Relaxed crystal structures

YCr7Sn8TaAs7O48 (Cmm2), relaxed in r2SCAN+U:
{"group": "Cmm2", "cell": {"a": 12.993, "b": 12.986, "c": 9.118}, "sites": [["Y", "2a", 0, 0, 0.6578], ["Ta", "2a", 0, 0, 0.0034], ["Sn", "2a", 0, 0, 0.3289], ["Cr", "2b", 0, 0.5, -0.0001], ["Sn", "2b", 0, 0.5, 0.3329], ["As", "2b", 0, 0.5, 0.6622], ["Cr", "4c", 0.25, 0.25, 0.0006], ["Sn", "4c", 0.25, 0.25, 0.3315], ["As", "4c", 0.25, 0.25, 0.6662], ["Cr", "4d", 0.2516, 0, 0.492], ["Sn", "4d", 0.2561, 0, 0.8317], ["As", "4d", 0.2585, 0, 0.1641], ["Cr", "4e", 0, 0.256, 0.5014], ["Sn", "4e", 0, 0.2593, 0.8322], ["As", "4e", 0, 0.252, 0.1701], ["O", "4d", 0.101, 0, 0.8557], ["O", "4d", 0.1074, 0, 0.4801], ["O", "4d", 0.1078, 0, 0.1601], ["O", "4d", 0.4106, 0, 0.8226], ["O", "4d", 0.405, 0, 0.5124], ["O", "4d", 0.3988, 0, 0.1611], ["O", "8f", 0.1595, 0.2537, 0.825], ["O", "8f", 0.1555, 0.2537, 0.5131], ["O", "8f", 0.1442, 0.248, 0.1627], ["O", "8f", 0.2573, 0.0914, 0.3171], ["O", "8f", 0.256, 0.0952, 0.0148], ["O", "8f", 0.2449, 0.1046, 0.6627], ["O", "4e", 0, 0.161, 0.3217], ["O", "4e", 0, 0.3434, 0.3206], ["O", "4e", 0, 0.1564, 0.0153], ["O", "4e", 0, 0.3463, 0.0162], ["O", "4e", 0, 0.1657, 0.6637], ["O", "4e", 0, 0.3615, 0.6617]]}

Cr8PaSn8As7O48 (Cmm2), relaxed in r2SCAN+U:
{"group": "Cmm2", "cell": {"a": 12.938, "b": 12.97, "c": 9.108}, "sites": [["Pa", "2a", 0, 0, 0.6654], ["Cr", "2a", 0, 0, 0.0085], ["Sn", "2a", 0, 0, 0.3184], ["Cr", "2b", 0, 0.5, 0.0018], ["Sn", "2b", 0, 0.5, 0.3312], ["As", "2b", 0, 0.5, 0.664], ["Cr", "4c", 0.25, 0.25, 0.0009], ["Sn", "4c", 0.25, 0.25, 0.3311], ["As", "4c", 0.25, 0.25, 0.666], ["Cr", "4d", 0.2529, 0, 0.4934], ["Sn", "4d", 0.2547, 0, 0.8345], ["As", "4d", 0.2538, 0, 0.1644], ["Cr", "4e", 0, 0.2579, 0.4985], ["Sn", "4e", 0, 0.259, 0.8359], ["As", "4e", 0, 0.2493, 0.1669], ["O", "4d", 0.0992, 0, 0.8513], ["O", "4d", 0.1043, 0, 0.4826], ["O", "4d", 0.1091, 0, 0.16], ["O", "4d", 0.4101, 0, 0.8227], ["O", "4d", 0.4052, 0, 0.5128], ["O", "4d", 0.397, 0, 0.1621], ["O", "8f", 0.1592, 0.2539, 0.8233], ["O", "8f", 0.1551, 0.2539, 0.5132], ["O", "8f", 0.1447, 0.2482, 0.1629], ["O", "8f", 0.2558, 0.0914, 0.3198], ["O", "8f", 0.2557, 0.0958, 0.0149], ["O", "8f", 0.243, 0.1041, 0.6625], ["O", "4e", 0, 0.1606, 0.3229], ["O", "4e", 0, 0.3426, 0.3196], ["O", "4e", 0, 0.1569, 0.0135], ["O", "4e", 0, 0.3474, 0.0174], ["O", "4e", 0, 0.1645, 0.6622], ["O", "4e", 0, 0.3604, 0.6624]]}

Cr8PaSn7GeAs7O48 (Cmm2), relaxed in r2SCAN+U:
{"group": "Cmm2", "cell": {"a": 12.869, "b": 12.923, "c": 9.084}, "sites": [["Pa", "2a", 0, 0, 0.6605], ["Cr", "2a", 0, 0, 0.0108], ["Ge", "2a", 0, 0, 0.3179], ["Cr", "2b", 0, 0.5, 0.0023], ["Sn", "2b", 0, 0.5, 0.3305], ["As", "2b", 0, 0.5, 0.6627], ["Cr", "4c", 0.25, 0.25, 0.0013], ["Sn", "4c", 0.25, 0.25, 0.3312], ["As", "4c", 0.25, 0.25, 0.6655], ["Cr", "4d", 0.2496, 0, 0.4916], ["Sn", "4d", 0.2534, 0, 0.8343], ["As", "4d", 0.2512, 0, 0.1661], ["Cr", "4e", 0, 0.2557, 0.4975], ["Sn", "4e", 0, 0.2597, 0.8362], ["As", "4e", 0, 0.2463, 0.1677], ["O", "4d", 0.0981, 0, 0.8498], ["O", "4d", 0.0983, 0, 0.4676], ["O", "4d", 0.1019, 0, 0.1701], ["O", "4d", 0.4094, 0, 0.8226], ["O", "4d", 0.4039, 0, 0.512], ["O", "4d", 0.3959, 0, 0.1619], ["O", "8f", 0.1593, 0.2561, 0.823], ["O", "8f", 0.155, 0.2547, 0.513], ["O", "8f", 0.1449, 0.2481, 0.1629], ["O", "8f", 0.2555, 0.0916, 0.32], ["O", "8f", 0.2517, 0.0955, 0.0165], ["O", "8f", 0.2394, 0.1037, 0.6611], ["O", "4e", 0, 0.1545, 0.3222], ["O", "4e", 0, 0.3406, 0.3196], ["O", "4e", 0, 0.1564, 0.0125], ["O", "4e", 0, 0.3471, 0.0183], ["O", "4e", 0, 0.164, 0.663], ["O", "4e", 0, 0.3603, 0.661]]}

Cr8PaSn7GeAs7O48 (Cmm2), relaxed in HSE06:
{"group": "Cmm2", "cell": {"a": 12.842, "b": 12.895, "c": 9.039}, "sites": [["Pa", "2a", 0, 0, 0.6606], ["Cr", "2a", 0, 0, 0.0108], ["Ge", "2a", 0, 0, 0.318], ["Cr", "2b", 0, 0.5, 0.0024], ["Sn", "2b", 0, 0.5, 0.3304], ["As", "2b", 0, 0.5, 0.6629], ["Cr", "4c", 0.25, 0.25, 0.0013], ["Sn", "4c", 0.25, 0.25, 0.3311], ["As", "4c", 0.25, 0.25, 0.6656], ["Cr", "4d", 0.2498, 0, 0.4917], ["Sn", "4d", 0.2536, 0, 0.8343], ["As", "4d", 0.2511, 0, 0.1663], ["Cr", "4e", 0, 0.2557, 0.4976], ["Sn", "4e", 0, 0.2597, 0.8361], ["As", "4e", 0, 0.2464, 0.1677], ["O", "4d", 0.098, 0, 0.8493], ["O", "4d", 0.0984, 0, 0.4685], ["O", "4d", 0.102, 0, 0.1701], ["O", "4d", 0.4096, 0, 0.8225], ["O", "4d", 0.4041, 0, 0.5123], ["O", "4d", 0.3957, 0, 0.1619], ["O", "8f", 0.1595, 0.2557, 0.8229], ["O", "8f", 0.1551, 0.2544, 0.5134], ["O", "8f", 0.1448, 0.2483, 0.1629], ["O", "8f", 0.2552, 0.0914, 0.3199], ["O", "8f", 0.2515, 0.0953, 0.0169], ["O", "8f", 0.2403, 0.104, 0.6612], ["O", "4e", 0, 0.1549, 0.3219], ["O", "4e", 0, 0.3404, 0.3195], ["O", "4e", 0, 0.1566, 0.0129], ["O", "4e", 0, 0.3469, 0.0186], ["O", "4e", 0, 0.1638, 0.663], ["O", "4e", 0, 0.3604, 0.6611]]}

CrSnAsO6 (P42nm), relaxed in HSE06:
{"group": "P4_2nm", "cell": {"a": 4.538, "c": 8.954}, "sites": [["Cr", "2a", 0, 0, 0], ["Sn", "2a", 0, 0, 0.3314], ["As", "2a", 0, 0, 0.6658], ["O", "4c", 0.182, 0.182, 0.8227], ["O", "4c", 0.1909, 0.1909, 0.5137], ["O", "4c", 0.2113, 0.2113, 0.1622]]}

Cr8PaSn8As7O48 (C2), relaxed in r2SCAN+U:
{"group": "C2", "cell": {"a": 9.16, "b": 18.212, "c": 10.249, "beta": 116.7}, "sites": [["Pa", "2a", 0, 0.3331, 0], ["Sn", "2a", 0, 0.1578, 0], ["Cr", "2a", 0, 0.9982, 0], ["Cr", "2a", 0, 0.5065, 0], ["Sn", "2a", 0, 0.6669, 0], ["As", "2a", 0, 0.8328, 0], ["Cr", "4c", 0.2485, 0.0007, 0.5031], ["Sn", "4c", 0.2512, 0.1657, 0.4982], ["As", "4c", 0.2477, 0.3325, 0.4931], ["As", "4c", 0.3789, 0.082, 0.2516], ["Cr", "4c", 0.3792, 0.2468, 0.252], ["Sn", "4c", 0.3825, 0.4179, 0.2534], ["As", "4c", 0.3774, 0.5838, 0.2517], ["Cr", "4c", 0.3708, 0.7493, 0.2585], ["Sn", "4c", 0.37, 0.9173, 0.2605], ["O", "4c", 0.1489, 0.4266, 0.0974], ["O", "4c", 0.1566, 0.2408, 0.1024], ["O", "4c", 0.1618, 0.0776, 0.1066], ["O", "4c", 0.1611, 0.5839, 0.1055], ["O", "4c", 0.1401, 0.7571, 0.0995], ["O", "4c", 0.1342, 0.911, 0.0956], ["O", "4c", 0.3868, 0.4108, 0.5838], ["O", "4c", 0.1129, 0.4123, 0.4076], ["O", "4c", 0.393, 0.2575, 0.588], ["O", "4c", 0.1058, 0.2557, 0.4028], ["O", "4c", 0.4055, 0.0806, 0.6047], ["O", "4c", 0.094, 0.082, 0.3953], ["O", "4c", 0.3368, 0.1594, 0.3447], ["O", "4c", 0.4286, 0.1598, 0.1634], ["O", "4c", 0.3294, 0.6604, 0.3449], ["O", "4c", 0.4218, 0.6616, 0.1625], ["O", "4c", 0.3282, 0.0079, 0.3506], ["O", "4c", 0.4243, 0.0062, 0.1591], ["O", "4c", 0.3335, 0.5083, 0.3482], ["O", "4c", 0.43, 0.5081, 0.1585], ["O", "4c", 0.3106, 0.3313, 0.3429], ["O", "4c", 0.4172, 0.3314, 0.1391], ["O", "4c", 0.3191, 0.8312, 0.3631], ["O", "4c", 0.4162, 0.8311, 0.1636]]}

Cr8PaTiSn7As7O48 (C2), relaxed in r2SCAN+U:
{"group": "C2", "cell": {"a": 9.143, "b": 18.157, "c": 10.233, "beta": 116.75}, "sites": [["Pa", "2a", 0, 0.3303, 0], ["Ti", "2a", 0, 0.1566, 0], ["Cr", "2a", 0, 1.0007, 0], ["Cr", "2a", 0, 0.5058, 0], ["Sn", "2a", 0, 0.6669, 0], ["As", "2a", 0, 0.8333, 0], ["Cr", "4c", 0.2477, 0.0007, 0.5032], ["Sn", "4c", 0.2523, 0.1656, 0.4997], ["As", "4c", 0.2478, 0.3324, 0.4935], ["As", "4c", 0.3781, 0.0824, 0.2514], ["Cr", "4c", 0.3765, 0.2465, 0.2504], ["Sn", "4c", 0.3814, 0.4179, 0.2526], ["As", "4c", 0.378, 0.5843, 0.2499], ["Cr", "4c", 0.3715, 0.7486, 0.2572], ["Sn", "4c", 0.3696, 0.9174, 0.2602], ["O", "4c", 0.1476, 0.4254, 0.0972], ["O", "4c", 0.1504, 0.2355, 0.0986], ["O", "4c", 0.1582, 0.0822, 0.105], ["O", "4c", 0.1609, 0.5837, 0.1051], ["O", "4c", 0.1401, 0.7573, 0.0998], ["O", "4c", 0.1333, 0.9119, 0.096], ["O", "4c", 0.3876, 0.4105, 0.5837], ["O", "4c", 0.1126, 0.4124, 0.4079], ["O", "4c", 0.3948, 0.2576, 0.5893], ["O", "4c", 0.1063, 0.2553, 0.4031], ["O", "4c", 0.406, 0.0801, 0.6053], ["O", "4c", 0.0942, 0.0822, 0.3953], ["O", "4c", 0.3384, 0.1596, 0.3462], ["O", "4c", 0.4297, 0.16, 0.1642], ["O", "4c", 0.3293, 0.6604, 0.3439], ["O", "4c", 0.4227, 0.6611, 0.1591], ["O", "4c", 0.3254, 0.0084, 0.3488], ["O", "4c", 0.4206, 0.0065, 0.157], ["O", "4c", 0.3337, 0.5085, 0.3476], ["O", "4c", 0.4299, 0.5081, 0.1575], ["O", "4c", 0.3082, 0.3309, 0.3413], ["O", "4c", 0.4144, 0.3311, 0.1374], ["O", "4c", 0.3192, 0.8309, 0.3627], ["O", "4c", 0.4161, 0.8311, 0.163]]}

Cr8TiSn7As8O48 (C2), relaxed in r2SCAN+U:
{"group": "C2", "cell": {"a": 9.085, "b": 17.93, "c": 10.154, "beta": 116.52}, "sites": [["As", "2a", 0, 0.3303, 0], ["Ti", "2a", 0, 0.1632, 0], ["Cr", "2a", 0, 1.0023, 0], ["Cr", "2a", 0, 0.4991, 0], ["Sn", "2a", 0, 0.6655, 0], ["As", "2a", 0, 0.8332, 0], ["Cr", "4c", 0.2489, -0.0003, 0.4999], ["Sn", "4c", 0.2508, 0.1655, 0.5015], ["As", "4c", 0.25, 0.3324, 0.5003], ["As", "4c", 0.3758, 0.083, 0.2508], ["Cr", "4c", 0.3722, 0.2492, 0.2484], ["Sn", "4c", 0.3744, 0.4154, 0.2495], ["As", "4c", 0.3756, 0.5831, 0.2483], ["Cr", "4c", 0.3759, 0.7491, 0.2481], ["Sn", "4c", 0.3746, 0.9154, 0.2497], ["O", "4c", 0.1365, 0.4102, 0.0912], ["O", "4c", 0.1394, 0.2523, 0.093], ["O", "4c", 0.156, 0.086, 0.1041], ["O", "4c", 0.1585, 0.5808, 0.1048], ["O", "4c", 0.1436, 0.7566, 0.0955], ["O", "4c", 0.1361, 0.9123, 0.0913], ["O", "4c", 0.3873, 0.411, 0.5913], ["O", "4c", 0.1128, 0.4114, 0.4092], ["O", "4c", 0.3945, 0.2566, 0.5965], ["O", "4c", 0.1067, 0.2561, 0.4046], ["O", "4c", 0.4081, 0.0803, 0.6057], ["O", "4c", 0.0917, 0.0813, 0.3942], ["O", "4c", 0.3321, 0.1611, 0.3437], ["O", "4c", 0.4234, 0.1611, 0.1606], ["O", "4c", 0.3293, 0.6613, 0.3397], ["O", "4c", 0.4223, 0.6605, 0.1548], ["O", "4c", 0.3243, 0.0069, 0.3436], ["O", "4c", 0.4198, 0.0067, 0.1527], ["O", "4c", 0.3276, 0.5066, 0.345], ["O", "4c", 0.4234, 0.5066, 0.1537], ["O", "4c", 0.3203, 0.3306, 0.3544], ["O", "4c", 0.4261, 0.3308, 0.1432], ["O", "4c", 0.3223, 0.8305, 0.3549], ["O", "4c", 0.4279, 0.8304, 0.144]]}

BiCr8TiSn7As7O48 (C2), relaxed in r2SCAN+U:
{"group": "C2", "cell": {"a": 9.132, "b": 18.083, "c": 10.207, "beta": 116.57}, "sites": [["Bi", "2a", 0, 0.3302, 0], ["Ti", "2a", 0, 0.1576, 0], ["Cr", "2a", 0, 0.0012, 0], ["Cr", "2a", 0, 0.504, 0], ["Sn", "2a", 0, 0.6666, 0], ["As", "2a", 0, 0.8333, 0], ["Cr", "4c", 0.248, 0.0004, 0.5021], ["Sn", "4c", 0.2511, 0.1657, 0.4998], ["As", "4c", 0.2481, 0.3325, 0.4957], ["As", "4c", 0.3789, 0.0829, 0.2521], ["Cr", "4c", 0.3762, 0.2477, 0.2505], ["Sn", "4c", 0.38, 0.4169, 0.2522], ["As", "4c", 0.3773, 0.5839, 0.2495], ["Cr", "4c", 0.3727, 0.7486, 0.254], ["Sn", "4c", 0.3712, 0.9171, 0.2567], ["O", "4c", 0.1456, 0.4219, 0.0967], ["O", "4c", 0.15, 0.2402, 0.0992], ["O", "4c", 0.1576, 0.0841, 0.1048], ["O", "4c", 0.16, 0.5828, 0.1049], ["O", "4c", 0.1413, 0.757, 0.0981], ["O", "4c", 0.1342, 0.9124, 0.0941], ["O", "4c", 0.3867, 0.4109, 0.5865], ["O", "4c", 0.1126, 0.4123, 0.4085], ["O", "4c", 0.3935, 0.2573, 0.5916], ["O", "4c", 0.106, 0.2556, 0.4036], ["O", "4c", 0.4061, 0.0803, 0.6052], ["O", "4c", 0.0933, 0.0819, 0.3947], ["O", "4c", 0.3371, 0.1602, 0.3459], ["O", "4c", 0.4282, 0.1604, 0.1633], ["O", "4c", 0.3293, 0.6605, 0.3426], ["O", "4c", 0.4224, 0.6607, 0.1576], ["O", "4c", 0.3251, 0.0082, 0.347], ["O", "4c", 0.4202, 0.007, 0.1556], ["O", "4c", 0.3319, 0.5079, 0.3468], ["O", "4c", 0.4277, 0.5077, 0.1562], ["O", "4c", 0.314, 0.3309, 0.3472], ["O", "4c", 0.42, 0.331, 0.1403], ["O", "4c", 0.3206, 0.8308, 0.3599], ["O", "4c", 0.4191, 0.8309, 0.1585]]}

Cr7ThTiSn8As7O48 (C2), relaxed in r2SCAN+U:
{"group": "C2", "cell": {"a": 9.182, "b": 18.285, "c": 10.274, "beta": 116.78}, "sites": [["Th", "2a", 0, 0.3303, 0], ["Sn", "2a", 0, 0.1561, 0], ["Cr", "2a", 0, 0.9977, 0], ["Ti", "2a", 0, 0.5061, 0], ["Sn", "2a", 0, 0.6684, 0], ["As", "2a", 0, 0.8333, 0], ["Cr", "4c", 0.2484, 0.0006, 0.5036], ["Sn", "4c", 0.2531, 0.1658, 0.4991], ["As", "4c", 0.2472, 0.3323, 0.4909], ["As", "4c", 0.3789, 0.0818, 0.2529], ["Cr", "4c", 0.3783, 0.2457, 0.2511], ["Sn", "4c", 0.3835, 0.4181, 0.2536], ["As", "4c", 0.3811, 0.5841, 0.2545], ["Cr", "4c", 0.3704, 0.7494, 0.2604], ["Sn", "4c", 0.3691, 0.9168, 0.2633], ["O", "4c", 0.1501, 0.4337, 0.0977], ["O", "4c", 0.1612, 0.2349, 0.1042], ["O", "4c", 0.1629, 0.0763, 0.1071], ["O", "4c", 0.1596, 0.5839, 0.1046], ["O", "4c", 0.1386, 0.7576, 0.1014], ["O", "4c", 0.1329, 0.9113, 0.0973], ["O", "4c", 0.3874, 0.4105, 0.5818], ["O", "4c", 0.1133, 0.4127, 0.4074], ["O", "4c", 0.3939, 0.258, 0.5857], ["O", "4c", 0.1061, 0.255, 0.4024], ["O", "4c", 0.4052, 0.08, 0.6045], ["O", "4c", 0.0958, 0.0822, 0.3964], ["O", "4c", 0.3396, 0.1587, 0.3466], ["O", "4c", 0.432, 0.159, 0.1653], ["O", "4c", 0.3289, 0.6597, 0.3456], ["O", "4c", 0.4212, 0.6608, 0.1635], ["O", "4c", 0.3284, 0.0076, 0.3516], ["O", "4c", 0.4245, 0.0065, 0.1605], ["O", "4c", 0.3356, 0.5087, 0.3491], ["O", "4c", 0.4321, 0.5084, 0.1601], ["O", "4c", 0.3059, 0.3316, 0.338], ["O", "4c", 0.4127, 0.3318, 0.1365], ["O", "4c", 0.3184, 0.8309, 0.366], ["O", "4c", 0.4127, 0.8312, 0.1689]]}

Cr8PaTiSn7As7O48 (P1), relaxed in r2SCAN+U:
{"group": "P1", "cell": {"a": 9.145, "b": 10.163, "c": 10.238, "alpha": 101.68, "beta": 116.73, "gamma": 63.27}, "sites": [["Pa", "1a", 0.6653, 0.6669, 0.0012], ["Ti", "1a", 0.4551, 0.8306, 0.2623], ["Sn", "1a", 0.8422, 0.3153, 0], ["Sn", "1a", 0.333, 0.334, 0.0004], ["Sn", "1a", 0.0856, 0.3313, 0.4977], ["Sn", "1a", 0.5831, 0.3314, 0.5015], ["Sn", "1a", 0.9647, 0.8359, 0.2535], ["Sn", "1a", 0.1984, 0.836, 0.745], ["Sn", "1a", 0.7132, 0.8346, 0.7418], ["Cr", "1a", 0.0056, 0.9952, 0.0022], ["Cr", "1a", 0.4926, 0.0126, 0.0015], ["Cr", "1a", 0.2493, 0.0004, 0.5016], ["Cr", "1a", 0.7482, 0.0004, 0.4952], ["Cr", "1a", 0.1329, 0.4924, 0.2519], ["Cr", "1a", 0.373, 0.4937, 0.748], ["Cr", "1a", 0.619, 0.503, 0.259], ["Cr", "1a", 0.8805, 0.4989, 0.7421], ["As", "1a", 0.1692, 0.6668, 0.0021], ["As", "1a", 0.9121, 0.666, 0.4917], ["As", "1a", 0.4193, 0.6662, 0.5079], ["As", "1a", 0.299, 0.1596, 0.2513], ["As", "1a", 0.5395, 0.1636, 0.7486], ["As", "1a", 0.793, 0.1686, 0.2515], ["As", "1a", 0.0386, 0.1675, 0.7478], ["O", "1a", 0.723, 0.8529, 0.0961], ["O", "1a", 0.4246, 0.8529, 0.9004], ["O", "1a", 0.9151, 0.4818, 0.1028], ["O", "1a", 0.6016, 0.482, 0.8985], ["O", "1a", 0.085, 0.1545, 0.107], ["O", "1a", 0.7618, 0.1541, 0.8938], ["O", "1a", 0.577, 0.1677, 0.1062], ["O", "1a", 0.2545, 0.1676, 0.8951], ["O", "1a", 0.3843, 0.5147, 0.1003], ["O", "1a", 0.1037, 0.5149, 0.9012], ["O", "1a", 0.2294, 0.8209, 0.1003], ["O", "1a", 0.9565, 0.8222, 0.9062], ["O", "1a", 0.9738, 0.8217, 0.5821], ["O", "1a", 0.2014, 0.8214, 0.4182], ["O", "1a", 0.6943, 0.8232, 0.4046], ["O", "1a", 0.4745, 0.8245, 0.5953], ["O", "1a", 0.1342, 0.5156, 0.5873], ["O", "1a", 0.3502, 0.516, 0.4104], ["O", "1a", 0.8484, 0.5118, 0.4023], ["O", "1a", 0.6386, 0.5126, 0.5954], ["O", "1a", 0.3258, 0.1606, 0.6034], ["O", "1a", 0.5136, 0.1604, 0.395], ["O", "1a", 0.0125, 0.1635, 0.3942], ["O", "1a", 0.8236, 0.1631, 0.6039], ["O", "1a", 0.1782, 0.3172, 0.3444], ["O", "1a", 0.504, 0.3193, 0.6555], ["O", "1a", 0.2694, 0.3181, 0.1634], ["O", "1a", 0.4112, 0.3193, 0.8365], ["O", "1a", 0.6684, 0.3229, 0.3449], ["O", "1a", 0.0103, 0.3208, 0.6549], ["O", "1a", 0.7588, 0.325, 0.1623], ["O", "1a", 0.9156, 0.3235, 0.837], ["O", "1a", 0.3252, 0.0078, 0.3478], ["O", "1a", 0.6641, 0.0151, 0.6495], ["O", "1a", 0.42, 0.0058, 0.1609], ["O", "1a", 0.5691, 0.0129, 0.8417], ["O", "1a", 0.824, 0.017, 0.3477], ["O", "1a", 0.1579, 0.017, 0.6507], ["O", "1a", 0.9224, 0.0163, 0.1587], ["O", "1a", 0.0622, 0.0157, 0.8414], ["O", "1a", 0.977, 0.6628, 0.3417], ["O", "1a", 0.3576, 0.6617, 0.6568], ["O", "1a", 0.0875, 0.6625, 0.1403], ["O", "1a", 0.2523, 0.6635, 0.8616], ["O", "1a", 0.4847, 0.6713, 0.3622], ["O", "1a", 0.8489, 0.6631, 0.6372], ["O", "1a", 0.5789, 0.672, 0.1668], ["O", "1a", 0.7534, 0.6615, 0.8381]]}
